Relaxed structures from a DFT study of gaseous BCl2(OMe); name: dichloro(methoxy)borane

They can include metastable forms and fragments. An ion may have rearranged or come apart. Learned potentials proposed many of the starting structures.

The cation of BCl2(OMe) (1 B, 1 C, 2 Cl, 3 H and 1 O atoms, charge +1, doublet), relaxed in ωB97X-D3(BJ):
8
pbc="F F F"
B 0.947 0.546 -0.554
Cl 0.209 1.747 -1.644
Cl 2.614 0.968 -1.027
C -0.844 -0.668 0.664
O 0.522 -0.326 0.282
H -0.985 -1.715 0.408
H -0.911 -0.519 1.739
H -1.552 -0.033 0.132

The anion of BCl2(OMe) (1 B, 1 C, 2 Cl, 3 H and 1 O atoms, charge -1, doublet), relaxed in ωB97X-D3(BJ):
8
pbc="F F F"
B -0.602 -0.868 -1.001
Cl 0.55 -0.169 -2.351
Cl -2.206 0.162 -0.978
C 0.467 0.224 0.886
O 0.017 -0.957 0.262
H 0.923 -0.047 1.844
H -0.364 0.917 1.07
H 1.215 0.738 0.268
